Relaxed structures from a DFT study of an adlayer of atomic C on Sc/Si-terminated ScSi(010) (axes c < a < b)

They can include metastable forms and reference structures, such as a clean host or a free molecule. Learned potentials proposed many of the starting structures, and made any amorphous part.

A slab (CSc32Si32), relaxed in rev-vdW-DF2 with the first 32 atoms held:
65
Lattice="10.8048 0 0 -0.896 10.7675 0 0 0 22.5" pbc="T T F"
Sc 0.619 0.673 6
Sc 6.022 0.673 6
Sc 3.096 3.365 6
Sc 8.499 3.365 6
Sc 0.171 6.057 6
Sc 5.574 6.057 6
Sc 2.648 8.749 6
Sc 8.051 8.749 6
Si 3.321 0.673 6.562
Si 8.723 0.673 6.562
Si 0.395 3.365 6.562
Si 5.798 3.365 6.562
Si 2.873 6.057 6.562
Si 8.275 6.057 6.562
Si -0.053 8.749 6.562
Si 5.35 8.749 6.562
Si 4.559 2.019 8.182
Si 9.961 2.019 8.182
Si 1.634 4.711 8.182
Si 7.036 4.711 8.182
Si 4.111 7.403 8.182
Si 9.514 7.403 8.182
Si 1.186 10.095 8.182
Si 6.588 10.095 8.182
Sc 1.858 2.019 8.744
Sc 7.26 2.019 8.744
Sc 4.335 4.711 8.744
Sc 9.738 4.711 8.744
Sc 1.41 7.403 8.744
Sc 6.812 7.403 8.744
Sc 3.887 10.095 8.744
Sc 9.289 10.095 8.744
Sc 4.613 1.969 10.938
Sc 9.995 2.056 10.938
Sc 1.634 4.711 10.934
Sc 7.037 4.711 10.931
Sc 4.077 7.365 10.938
Sc 9.46 7.453 10.938
Sc 1.186 10.096 10.931
Sc 6.587 10.094 11.069
Si 1.905 2.025 11.474
Si 7.291 2.04 11.506
Si 4.335 4.665 11.474
Si 9.739 4.759 11.475
Si 1.364 7.4 11.474
Si 6.782 7.382 11.506
Si 3.87 10.062 11.507
Si 9.307 10.128 11.506
Si 0.708 0.704 13.124
Si 3.135 3.33 13.137
Si 8.521 3.456 13.124
Si 5.553 5.965 13.124
Si 0.134 6.094 13.137
Si 2.559 8.72 13.124
Si 6.105 0.598 13.337
Si 7.97 8.825 13.336
Sc 0.427 3.401 13.55
Sc 2.842 6.024 13.549
C 6.588 10.094 13.539
Sc 3.389 0.646 13.579
Sc 5.833 3.3 13.577
Sc 8.242 6.123 13.578
Sc -0.119 8.779 13.577
Sc 8.897 0.863 13.671
Sc 5.175 8.557 13.674

A slab (C4Sc32Si32), relaxed in rev-vdW-DF2 with the first 32 atoms held:
68
Lattice="10.8048 0 0 -0.896 10.7675 0 0 0 22.5" pbc="T T F"
Sc 0.619 0.673 6
Sc 6.022 0.673 6
Sc 3.096 3.365 6
Sc 8.499 3.365 6
Sc 0.171 6.057 6
Sc 5.574 6.057 6
Sc 2.648 8.749 6
Sc 8.051 8.749 6
Si 3.321 0.673 6.562
Si 8.723 0.673 6.562
Si 0.395 3.365 6.562
Si 5.798 3.365 6.562
Si 2.873 6.057 6.562
Si 8.275 6.057 6.562
Si -0.053 8.749 6.562
Si 5.35 8.749 6.562
Si 4.559 2.019 8.182
Si 9.961 2.019 8.182
Si 1.634 4.711 8.182
Si 7.036 4.711 8.182
Si 4.111 7.403 8.182
Si 9.514 7.403 8.182
Si 1.186 10.095 8.182
Si 6.588 10.095 8.182
Sc 1.858 2.019 8.744
Sc 7.26 2.019 8.744
Sc 4.335 4.711 8.744
Sc 9.738 4.711 8.744
Sc 1.41 7.403 8.744
Sc 6.812 7.403 8.744
Sc 3.887 10.095 8.744
Sc 9.289 10.095 8.744
Sc 4.599 1.985 10.932
Sc 9.887 1.998 10.899
Sc 7.022 4.636 10.899
Sc 4.128 7.482 10.9
Sc 1.263 10.118 10.9
Sc 6.551 10.132 10.932
Sc 1.512 4.825 11.06
Sc 9.638 7.29 11.06
Si 1.919 2.155 11.429
Si 4.206 4.642 11.43
Si 6.944 7.475 11.429
Si 9.231 9.96 11.43
Si 7.226 1.982 11.595
Si 9.656 4.622 11.586
Si 1.494 7.494 11.588
Si 3.925 10.136 11.593
Si 0.62 0.674 12.619
Si 5.576 6.058 12.619
Si 8.411 3.269 13.25
Si 0.172 6.057 13.206
Si 2.741 8.848 13.248
Si 6.023 0.674 13.272
Si 2.857 3.589 13.364
Si 8.294 8.529 13.362
Sc 9.046 0.509 13.742
Sc 3.002 0.839 13.742
Sc 5.608 3.671 13.74
Sc 5.542 8.442 13.743
Sc 0.275 2.961 13.839
C 1.484 4.851 13.782
Sc 7.885 5.903 13.839
Sc 3.264 6.215 13.835
C 9.666 7.264 13.782
Sc 0.073 9.15 13.836
C 0.623 0.672 14.443
C 5.574 6.062 14.443

A slab (C4Sc32Si32), relaxed in rev-vdW-DF2 with the first 32 atoms held:
68
Lattice="10.8048 0 0 -0.896 10.7675 0 0 0 22.5" pbc="T T F"
Sc 0.619 0.673 6
Sc 6.022 0.673 6
Sc 3.096 3.365 6
Sc 8.499 3.365 6
Sc 0.171 6.057 6
Sc 5.574 6.057 6
Sc 2.648 8.749 6
Sc 8.051 8.749 6
Si 3.321 0.673 6.562
Si 8.723 0.673 6.562
Si 0.395 3.365 6.562
Si 5.798 3.365 6.562
Si 2.873 6.057 6.562
Si 8.275 6.057 6.562
Si -0.053 8.749 6.562
Si 5.35 8.749 6.562
Si 4.559 2.019 8.182
Si 9.961 2.019 8.182
Si 1.634 4.711 8.182
Si 7.036 4.711 8.182
Si 4.111 7.403 8.182
Si 9.514 7.403 8.182
Si 1.186 10.095 8.182
Si 6.588 10.095 8.182
Sc 1.858 2.019 8.744
Sc 7.26 2.019 8.744
Sc 4.335 4.711 8.744
Sc 9.738 4.711 8.744
Sc 1.41 7.403 8.744
Sc 6.812 7.403 8.744
Sc 3.887 10.095 8.744
Sc 9.289 10.095 8.744
Sc 10.001 1.983 10.923
Sc 4.485 2.087 10.939
Sc 6.993 4.751 10.892
Sc 4.15 7.366 10.923
Sc 9.439 7.472 10.939
Sc 1.143 10.134 10.892
Sc 1.697 4.653 11.094
Sc 6.651 10.037 11.093
Si 7.162 1.964 11.407
Si 9.784 4.814 11.407
Si 1.311 7.348 11.408
Si 3.933 10.197 11.407
Si 1.86 1.987 11.6
Si 4.367 4.712 11.6
Si 6.813 7.372 11.601
Si 9.321 10.096 11.6
Si 8.474 3.388 12.631
Si 2.624 8.771 12.632
Si 0.654 0.642 13.24
Si 5.608 6.024 13.24
Si 6.108 0.594 13.279
Si 3.034 3.422 13.334
Si 0.258 5.976 13.279
Si 7.989 8.806 13.335
C 1.643 4.702 13.608
C 6.598 10.086 13.607
Sc 3.389 0.365 13.777
Sc 8.745 1.072 13.835
Sc -0.002 3.311 13.838
Sc 6.11 3.322 13.776
Sc 8.344 5.747 13.778
Sc 2.894 6.455 13.837
Sc 0.262 8.706 13.779
Sc 4.956 8.693 13.834
C 8.421 3.44 14.455
C 2.566 8.821 14.455

A slab (C4Sc32Si32), relaxed in rev-vdW-DF2 with the first 32 atoms held:
68
Lattice="10.8048 0 0 -0.896 10.7675 0 0 0 22.5" pbc="T T F"
Sc 0.619 0.673 6
Sc 6.022 0.673 6
Sc 3.096 3.365 6
Sc 8.499 3.365 6
Sc 0.171 6.057 6
Sc 5.574 6.057 6
Sc 2.648 8.749 6
Sc 8.051 8.749 6
Si 3.321 0.673 6.562
Si 8.723 0.673 6.562
Si 0.395 3.365 6.562
Si 5.798 3.365 6.562
Si 2.873 6.057 6.562
Si 8.275 6.057 6.562
Si -0.053 8.749 6.562
Si 5.35 8.749 6.562
Si 4.559 2.019 8.182
Si 9.961 2.019 8.182
Si 1.634 4.711 8.182
Si 7.036 4.711 8.182
Si 4.111 7.403 8.182
Si 9.514 7.403 8.182
Si 1.186 10.095 8.182
Si 6.588 10.095 8.182
Sc 1.858 2.019 8.744
Sc 7.26 2.019 8.744
Sc 4.335 4.711 8.744
Sc 9.738 4.711 8.744
Sc 1.41 7.403 8.744
Sc 6.812 7.403 8.744
Sc 3.887 10.095 8.744
Sc 9.289 10.095 8.744
Sc 1.589 4.729 10.909
Sc 7.087 4.663 10.886
Sc 4.088 7.426 10.882
Sc 1.194 10.087 10.925
Sc 6.565 10.137 10.909
Sc 4.564 1.964 11.054
Sc 9.935 2.044 11.065
Sc 9.57 7.404 11.054
Si 4.262 4.646 11.384
Si 6.87 7.48 11.384
Si 1.827 2.031 11.529
Si 1.44 7.394 11.533
Si 3.897 10.066 11.532
Si 9.273 10.123 11.529
Si 7.254 2.018 11.562
Si 9.738 4.717 11.562
Si 5.589 6.042 12.613
Si 2.728 8.677 13.149
Si 3.226 3.301 13.247
Si 8.126 8.625 13.247
Si 5.885 0.712 13.304
Si 8.569 3.301 13.321
Si 0.122 6.19 13.3
Si 0.441 0.837 13.373
Sc 3.101 0.552 13.631
C 4.582 2.041 13.604
C 9.493 7.377 13.604
Sc 0.05 8.977 13.632
Sc 8.527 0.459 13.664
Sc 0.593 3.578 13.665
Sc 3.213 6.012 13.735
Sc 5.423 8.41 13.736
C 9.906 2.07 13.774
Sc 5.88 3.74 13.822
Sc 7.907 5.944 13.822
C 5.523 6.105 14.436

A slab (C4Sc32Si32), relaxed in rev-vdW-DF2 with the first 32 atoms held:
68
Lattice="10.8048 0 0 -0.896 10.7675 0 0 0 22.5" pbc="T T F"
Sc 0.619 0.673 6
Sc 6.022 0.673 6
Sc 3.096 3.365 6
Sc 8.499 3.365 6
Sc 0.171 6.057 6
Sc 5.574 6.057 6
Sc 2.648 8.749 6
Sc 8.051 8.749 6
Si 3.321 0.673 6.562
Si 8.723 0.673 6.562
Si 0.395 3.365 6.562
Si 5.798 3.365 6.562
Si 2.873 6.057 6.562
Si 8.275 6.057 6.562
Si -0.053 8.749 6.562
Si 5.35 8.749 6.562
Si 4.559 2.019 8.182
Si 9.961 2.019 8.182
Si 1.634 4.711 8.182
Si 7.036 4.711 8.182
Si 4.111 7.403 8.182
Si 9.514 7.403 8.182
Si 1.186 10.095 8.182
Si 6.588 10.095 8.182
Sc 1.858 2.019 8.744
Sc 7.26 2.019 8.744
Sc 4.335 4.711 8.744
Sc 9.738 4.711 8.744
Sc 1.41 7.403 8.744
Sc 6.812 7.403 8.744
Sc 3.887 10.095 8.744
Sc 9.289 10.095 8.744
Sc 4.571 2.008 10.95
Sc 9.892 2.026 10.906
Sc 7.063 4.667 10.906
Sc 4.098 7.472 10.906
Sc 1.232 10.072 10.906
Sc 6.516 10.161 10.942
Sc 9.619 7.306 11.042
Sc 1.582 4.758 11.072
Si 1.897 2.069 11.434
Si 4.288 4.667 11.434
Si 6.916 7.479 11.377
Si 9.222 9.985 11.377
Si 7.22 2.012 11.633
Si 9.709 4.658 11.569
Si 1.46 7.436 11.569
Si 3.89 10.135 11.633
Si 0.587 0.617 12.658
Si 5.627 6.092 12.658
Si 7.968 8.825 13.055
Si 8.438 3.374 13.223
Si 2.634 8.808 13.223
Si 5.952 0.738 13.296
Si 2.988 3.465 13.348
Si 0.32 5.919 13.251
Sc 8.985 0.644 13.746
C 1.639 4.706 13.711
Sc 5.401 8.488 13.747
Sc 2.941 0.736 13.809
Sc 5.703 3.735 13.807
Sc 8.059 6.153 13.843
Sc -0.166 8.955 13.842
Sc 0.324 2.926 13.861
Sc 3.304 6.164 13.861
C 10.021 6.936 14.232
C 0.544 0.656 14.479
C 5.586 6.138 14.479

A slab (C6Sc32Si32), relaxed in rev-vdW-DF2 with the first 32 atoms held:
70
Lattice="10.8048 0 0 -0.896 10.7675 0 0 0 22.5" pbc="T T F"
Sc 0.619 0.673 6
Sc 6.022 0.673 6
Sc 3.096 3.365 6
Sc 8.499 3.365 6
Sc 0.171 6.057 6
Sc 5.574 6.057 6
Sc 2.648 8.749 6
Sc 8.051 8.749 6
Si 3.321 0.673 6.562
Si 8.723 0.673 6.562
Si 0.395 3.365 6.562
Si 5.798 3.365 6.562
Si 2.873 6.057 6.562
Si 8.275 6.057 6.562
Si -0.053 8.749 6.562
Si 5.35 8.749 6.562
Si 4.559 2.019 8.182
Si 9.961 2.019 8.182
Si 1.634 4.711 8.182
Si 7.036 4.711 8.182
Si 4.111 7.403 8.182
Si 9.514 7.403 8.182
Si 1.186 10.095 8.182
Si 6.588 10.095 8.182
Sc 1.858 2.019 8.744
Sc 7.26 2.019 8.744
Sc 4.335 4.711 8.744
Sc 9.738 4.711 8.744
Sc 1.41 7.403 8.744
Sc 6.812 7.403 8.744
Sc 3.887 10.095 8.744
Sc 9.289 10.095 8.744
Sc 9.938 2.04 10.903
Sc 7.052 4.695 10.904
Sc 4.088 7.424 10.903
Sc 1.202 10.079 10.904
Sc 4.632 1.953 11.026
Sc 1.559 4.779 11.04
Sc 9.586 7.336 11.026
Sc 6.514 10.163 11.04
Si 1.929 2.087 11.418
Si 4.274 4.634 11.418
Si 6.884 7.47 11.418
Si 9.228 10.018 11.418
Si 7.287 2.061 11.531
Si 9.697 4.681 11.532
Si 1.437 7.445 11.531
Si 3.847 10.064 11.532
Si 0.648 0.647 12.69
Si 5.601 6.031 12.69
Si 6.121 0.581 13.197
Si 8.435 3.424 13.181
Si 0.271 5.965 13.197
Si 2.584 8.807 13.181
Si 2.919 3.529 13.25
Si 7.873 8.912 13.25
C 1.584 4.756 13.682
C 6.539 10.14 13.681
Sc 3.054 0.809 13.886
Sc 9.105 0.777 13.87
Sc 0.323 2.976 13.869
Sc 5.639 3.622 13.888
Sc 3.254 6.161 13.87
Sc 8.008 6.193 13.886
Sc 5.277 8.36 13.869
Sc -0.211 9.006 13.888
C 5.016 1.6 14.174
C 9.97 6.983 14.174
C 0.563 0.724 14.513
C 5.516 6.109 14.513

A slab (C6Sc32Si32), relaxed in rev-vdW-DF2 with the first 32 atoms held:
70
Lattice="10.8048 0 0 -0.896 10.7675 0 0 0 22.5" pbc="T T F"
Sc 0.619 0.673 6
Sc 6.022 0.673 6
Sc 3.096 3.365 6
Sc 8.499 3.365 6
Sc 0.171 6.057 6
Sc 5.574 6.057 6
Sc 2.648 8.749 6
Sc 8.051 8.749 6
Si 3.321 0.673 6.562
Si 8.723 0.673 6.562
Si 0.395 3.365 6.562
Si 5.798 3.365 6.562
Si 2.873 6.057 6.562
Si 8.275 6.057 6.562
Si -0.053 8.749 6.562
Si 5.35 8.749 6.562
Si 4.559 2.019 8.182
Si 9.961 2.019 8.182
Si 1.634 4.711 8.182
Si 7.036 4.711 8.182
Si 4.111 7.403 8.182
Si 9.514 7.403 8.182
Si 1.186 10.095 8.182
Si 6.588 10.095 8.182
Sc 1.858 2.019 8.744
Sc 7.26 2.019 8.744
Sc 4.335 4.711 8.744
Sc 9.738 4.711 8.744
Sc 1.41 7.403 8.744
Sc 6.812 7.403 8.744
Sc 3.887 10.095 8.744
Sc 9.289 10.095 8.744
Sc 9.95 2.066 10.896
Sc 6.999 4.624 10.905
Sc 4.064 7.409 10.895
Sc 1.27 10.139 10.905
Sc 4.669 1.918 11.013
Sc 9.553 7.367 11.047
Sc 6.588 10.095 11.043
Sc 1.484 4.849 11.055
Si 1.972 2.18 11.412
Si 4.185 4.585 11.412
Si 6.854 7.397 11.418
Si 9.299 10.053 11.418
Si 7.311 1.981 11.517
Si 3.929 10.047 11.517
Si 9.633 4.692 11.569
Si 1.419 7.509 11.569
Si 0.691 0.74 12.649
Si 5.514 5.98 12.65
Si 6.244 0.47 13.23
Si 8.401 3.349 13.18
Si 0.082 6.138 13.212
Si 8.103 8.699 13.248
Si 2.655 8.848 13.18
Si 2.794 3.643 13.29
C 1.423 4.905 13.717
C 6.71 9.982 13.672
Sc 9.161 0.693 13.822
Sc 7.852 5.982 13.841
C 9.516 7.4 13.766
Sc 5.365 8.311 13.823
Sc -0.015 9.177 13.84
Sc 3.087 0.894 13.856
Sc 0.251 3.038 13.861
Sc 5.558 3.579 13.857
Sc 3.186 6.228 13.861
C 5.109 1.512 14.145
C 0.63 0.749 14.476
C 5.499 6.039 14.476

A slab (C8Sc32Si32), relaxed in rev-vdW-DF2 with the first 32 atoms held:
72
Lattice="10.8048 0 0 -0.896 10.7675 0 0 0 22.5" pbc="T T F"
Sc 0.619 0.673 6
Sc 6.022 0.673 6
Sc 3.096 3.365 6
Sc 8.499 3.365 6
Sc 0.171 6.057 6
Sc 5.574 6.057 6
Sc 2.648 8.749 6
Sc 8.051 8.749 6
Si 3.321 0.673 6.562
Si 8.723 0.673 6.562
Si 0.395 3.365 6.562
Si 5.798 3.365 6.562
Si 2.873 6.057 6.562
Si 8.275 6.057 6.562
Si -0.053 8.749 6.562
Si 5.35 8.749 6.562
Si 4.559 2.019 8.182
Si 9.961 2.019 8.182
Si 1.634 4.711 8.182
Si 7.036 4.711 8.182
Si 4.111 7.403 8.182
Si 9.514 7.403 8.182
Si 1.186 10.095 8.182
Si 6.588 10.095 8.182
Sc 1.858 2.019 8.744
Sc 7.26 2.019 8.744
Sc 4.335 4.711 8.744
Sc 9.738 4.711 8.744
Sc 1.41 7.403 8.744
Sc 6.812 7.403 8.744
Sc 3.887 10.095 8.744
Sc 9.289 10.095 8.744
Sc 1.106 10.193 10.828
Sc 4.609 1.941 10.92
Sc 9.943 2.071 10.871
Sc 7.016 4.719 11.046
Sc 9.552 7.394 10.956
Sc 6.542 10.08 10.989
Sc 1.617 4.774 11.051
Sc 4.171 7.353 11.271
Si 1.93 2.126 11.443
Si 6.906 7.372 11.448
Si 3.867 10.067 11.391
Si 7.294 2.069 11.538
Si 4.34 4.589 11.499
Si 1.415 7.439 11.463
Si 9.201 10.057 11.451
Si 9.697 4.707 11.564
Si 0.58 0.738 12.685
Si 2.326 9.076 12.816
Si 6.171 0.57 13.028
Si 5.699 5.924 13.178
Si 0.244 5.966 13.183
Si 7.684 8.841 13.211
Si 8.284 3.479 13.347
Si 2.899 3.602 13.287
C 6.454 10.094 13.633
C 1.597 4.823 13.687
Sc 0.211 3.103 13.819
Sc 5.465 3.072 13.813
C 6.942 4.723 13.826
Sc 9.015 0.758 13.869
Sc 8.527 6.254 13.858
C 4.632 7.167 13.876
Sc -0.169 9.194 14.099
Sc 2.863 0.655 14.195
Sc 2.598 6.808 14.229
C 4.98 1.032 14.284
C 0.483 0.797 14.504
C 8.795 8.242 14.461
Sc 4.514 9.25 14.483
C 2.202 9.07 14.627

A slab (C8Sc32Si32), relaxed in rev-vdW-DF2 with the first 32 atoms held:
72
Lattice="10.8048 0 0 -0.896 10.7675 0 0 0 22.5" pbc="T T F"
Sc 0.619 0.673 6
Sc 6.022 0.673 6
Sc 3.096 3.365 6
Sc 8.499 3.365 6
Sc 0.171 6.057 6
Sc 5.574 6.057 6
Sc 2.648 8.749 6
Sc 8.051 8.749 6
Si 3.321 0.673 6.562
Si 8.723 0.673 6.562
Si 0.395 3.365 6.562
Si 5.798 3.365 6.562
Si 2.873 6.057 6.562
Si 8.275 6.057 6.562
Si -0.053 8.749 6.562
Si 5.35 8.749 6.562
Si 4.559 2.019 8.182
Si 9.961 2.019 8.182
Si 1.634 4.711 8.182
Si 7.036 4.711 8.182
Si 4.111 7.403 8.182
Si 9.514 7.403 8.182
Si 1.186 10.095 8.182
Si 6.588 10.095 8.182
Sc 1.858 2.019 8.744
Sc 7.26 2.019 8.744
Sc 4.335 4.711 8.744
Sc 9.738 4.711 8.744
Sc 1.41 7.403 8.744
Sc 6.812 7.403 8.744
Sc 3.887 10.095 8.744
Sc 9.289 10.095 8.744
Sc 6.611 10.08 10.838
Sc 4.539 2.045 10.942
Sc 4.122 7.33 10.907
Sc 1.136 10.062 10.898
Sc 1.562 4.712 11.043
Sc 10.058 2.002 11.068
Sc 9.42 7.353 11.138
Sc 6.95 4.777 11.151
Si 4.277 4.725 11.342
Si 7.312 2.05 11.441
Si 1.299 7.393 11.374
Si 3.811 10.048 11.353
Si 9.694 4.652 11.492
Si 9.276 10.088 11.501
Si 6.75 7.464 11.569
Si 1.996 1.97 11.797
Si 6.063 0.552 12.662
Si 2.715 8.536 12.798
Si 0.682 0.47 13.1
Si 7.922 8.943 13.059
Si 8.318 3.594 13.239
Si 0.223 5.949 13.19
C 3.193 2.366 13.373
Si 3.16 4.206 13.354
Si 5.296 5.505 13.504
C 6.849 4.559 13.697
Sc 3.626 0.257 13.931
Sc 8.435 0.763 13.915
Sc 5.504 2.728 13.937
Sc 0.553 3.063 13.929
C 1.653 5.058 13.906
Sc 0.188 8.724 13.908
Sc 5.242 8.961 13.884
C 9.786 6.957 14.001
Sc 7.649 6.542 14.246
C 9.334 2.609 14.316
C 5.938 0.556 14.479
C 5.293 6.941 14.62
C 2.383 8.813 14.577
Sc 3.115 6.76 14.808

A slab (C8Sc32Si32), relaxed in rev-vdW-DF2 with the first 32 atoms held:
72
Lattice="10.8048 0 0 -0.896 10.7675 0 0 0 22.5" pbc="T T F"
Sc 0.619 0.673 6
Sc 6.022 0.673 6
Sc 3.096 3.365 6
Sc 8.499 3.365 6
Sc 0.171 6.057 6
Sc 5.574 6.057 6
Sc 2.648 8.749 6
Sc 8.051 8.749 6
Si 3.321 0.673 6.562
Si 8.723 0.673 6.562
Si 0.395 3.365 6.562
Si 5.798 3.365 6.562
Si 2.873 6.057 6.562
Si 8.275 6.057 6.562
Si -0.053 8.749 6.562
Si 5.35 8.749 6.562
Si 4.559 2.019 8.182
Si 9.961 2.019 8.182
Si 1.634 4.711 8.182
Si 7.036 4.711 8.182
Si 4.111 7.403 8.182
Si 9.514 7.403 8.182
Si 1.186 10.095 8.182
Si 6.588 10.095 8.182
Sc 1.858 2.019 8.744
Sc 7.26 2.019 8.744
Sc 4.335 4.711 8.744
Sc 9.738 4.711 8.744
Sc 1.41 7.403 8.744
Sc 6.812 7.403 8.744
Sc 3.887 10.095 8.744
Sc 9.289 10.095 8.744
Sc 4.11 7.295 10.903
Sc 9.373 7.453 10.939
Sc 1.191 10.024 10.855
Sc 4.59 1.982 10.994
Sc 1.581 4.696 11.026
Sc 6.602 10.092 10.991
Sc 9.994 2.065 11.098
Sc 6.979 4.701 11.149
Si 4.317 4.654 11.332
Si 1.251 7.371 11.352
Si 3.879 10.057 11.438
Si 9.278 10.124 11.421
Si 7.264 1.992 11.519
Si 9.679 4.767 11.483
Si 1.992 1.964 11.647
Si 6.713 7.37 11.554
Si 2.675 8.5 12.748
Si 0.826 0.391 12.953
Si 0.236 6.051 13.101
Si 7.81 8.877 13.083
Si 6.129 0.523 13.205
C 3.153 2.338 13.249
Si 8.407 3.487 13.228
Si 3.147 4.179 13.312
C 7.053 4.639 13.638
C 1.523 4.897 13.615
C 6.526 10.074 13.62
Sc 3.46 0.218 13.76
Si 5.666 5.856 13.797
Sc 5.476 3.161 13.902
Sc 8.431 6.365 13.905
Sc 5.026 8.553 13.851
Sc 0.24 8.681 13.908
Sc 9.164 0.586 13.973
Sc 0.762 2.902 13.953
C 9.495 2.629 14.336
C 8.989 8.384 14.333
C 4.285 4.891 14.575
C 2.619 8.748 14.572
Sc 2.729 6.445 14.662

A slab (C10Sc32Si32), relaxed in rev-vdW-DF2 with the first 32 atoms held:
74
Lattice="10.8048 0 0 -0.896 10.7675 0 0 0 22.5" pbc="T T F"
Sc 0.619 0.673 6
Sc 6.022 0.673 6
Sc 3.096 3.365 6
Sc 8.499 3.365 6
Sc 0.171 6.057 6
Sc 5.574 6.057 6
Sc 2.648 8.749 6
Sc 8.051 8.749 6
Si 3.321 0.673 6.562
Si 8.723 0.673 6.562
Si 0.395 3.365 6.562
Si 5.798 3.365 6.562
Si 2.873 6.057 6.562
Si 8.275 6.057 6.562
Si -0.053 8.749 6.562
Si 5.35 8.749 6.562
Si 4.559 2.019 8.182
Si 9.961 2.019 8.182
Si 1.634 4.711 8.182
Si 7.036 4.711 8.182
Si 4.111 7.403 8.182
Si 9.514 7.403 8.182
Si 1.186 10.095 8.182
Si 6.588 10.095 8.182
Sc 1.858 2.019 8.744
Sc 7.26 2.019 8.744
Sc 4.335 4.711 8.744
Sc 9.738 4.711 8.744
Sc 1.41 7.403 8.744
Sc 6.812 7.403 8.744
Sc 3.887 10.095 8.744
Sc 9.289 10.095 8.744
Sc 1.234 10.107 10.827
Sc 9.472 7.376 10.931
Sc 9.893 1.942 11.035
Sc 7.041 4.694 10.97
Sc 1.655 4.763 11.045
Sc 4.159 7.407 10.964
Sc 6.7 10.165 11.082
Sc 4.438 2.048 11.266
Si 1.739 2.067 11.373
Si 7.163 2.062 11.359
Si 4.335 4.686 11.393
Si 1.381 7.413 11.405
Si 9.445 10.023 11.419
Si 4.005 10.166 11.44
Si 9.73 4.715 11.554
Si 6.731 7.332 11.728
Si 2.639 8.869 12.7
Si 8.119 8.824 13.015
Si 1.113 0.56 13.103
C 2.615 1.997 13.111
Si 8.301 3.475 13.071
Si 0.289 5.989 13.208
C 5.392 7.117 13.158
Si 5.543 5.299 13.421
Si 7.276 1.067 13.546
Si 3.093 3.769 13.463
C 1.613 4.807 13.494
C 6.941 10.12 13.482
Sc 0.273 3.068 13.626
C 7.134 4.564 13.896
Sc 8.488 6.327 13.867
Sc 0.294 8.68 13.854
Sc 5.034 9.146 13.943
C 8.961 2.058 14.003
Sc 3.156 6.519 13.969
Sc 3.706 0.389 14.2
C 5.672 1.139 14.434
Sc 9.61 0.1 14.507
C 9.083 8.347 14.476
C 2.76 8.781 14.512
C 4.304 4.544 14.587
Sc 5.868 3.186 15.106

A slab (C10Sc32Si32), relaxed in rev-vdW-DF2 with the first 32 atoms held:
74
Lattice="10.8048 0 0 -0.896 10.7675 0 0 0 22.5" pbc="T T F"
Sc 0.619 0.673 6
Sc 6.022 0.673 6
Sc 3.096 3.365 6
Sc 8.499 3.365 6
Sc 0.171 6.057 6
Sc 5.574 6.057 6
Sc 2.648 8.749 6
Sc 8.051 8.749 6
Si 3.321 0.673 6.562
Si 8.723 0.673 6.562
Si 0.395 3.365 6.562
Si 5.798 3.365 6.562
Si 2.873 6.057 6.562
Si 8.275 6.057 6.562
Si -0.053 8.749 6.562
Si 5.35 8.749 6.562
Si 4.559 2.019 8.182
Si 9.961 2.019 8.182
Si 1.634 4.711 8.182
Si 7.036 4.711 8.182
Si 4.111 7.403 8.182
Si 9.514 7.403 8.182
Si 1.186 10.095 8.182
Si 6.588 10.095 8.182
Sc 1.858 2.019 8.744
Sc 7.26 2.019 8.744
Sc 4.335 4.711 8.744
Sc 9.738 4.711 8.744
Sc 1.41 7.403 8.744
Sc 6.812 7.403 8.744
Sc 3.887 10.095 8.744
Sc 9.289 10.095 8.744
Sc 1.224 10.023 10.795
Sc 7.104 4.711 10.994
Sc 4.113 7.374 10.976
Sc 9.411 7.475 10.963
Sc 6.63 10.164 10.986
Sc 4.592 2.047 11.077
Sc 9.982 2.065 11.167
Sc 1.7 4.654 11.151
Si 7.275 2.08 11.35
Si 4.402 4.666 11.402
Si 1.33 7.317 11.45
Si 9.306 10.119 11.376
Si 1.915 1.957 11.468
Si 9.764 4.826 11.504
Si 3.948 10.146 11.461
Si 6.706 7.377 11.635
Si 2.57 8.799 12.713
Si 0.909 0.369 12.792
Si 7.872 8.946 13.032
Si 8.415 3.412 13.119
C 5.467 7.107 13.14
Si 6.5 0.836 13.216
Si 0.338 5.849 13.334
Si 5.623 5.309 13.412
Si 3.237 3.668 13.471
C 1.675 4.643 13.558
C 6.726 10.24 13.592
Sc 8.477 6.348 13.777
C 9.491 2.26 13.923
C 7.2 4.512 13.882
Sc 3.092 6.403 13.946
Sc 3.384 0.411 14.019
Sc 4.921 9.011 13.989
Sc 0.747 2.662 14.145
Sc 0.334 8.825 14.233
C 9.018 8.388 14.286
C 5.285 1.354 14.407
Sc 9.586 0.22 14.522
C 2.697 8.775 14.526
C 1.063 0.38 14.604
C 4.359 4.656 14.594
Sc 5.834 3.26 15.145
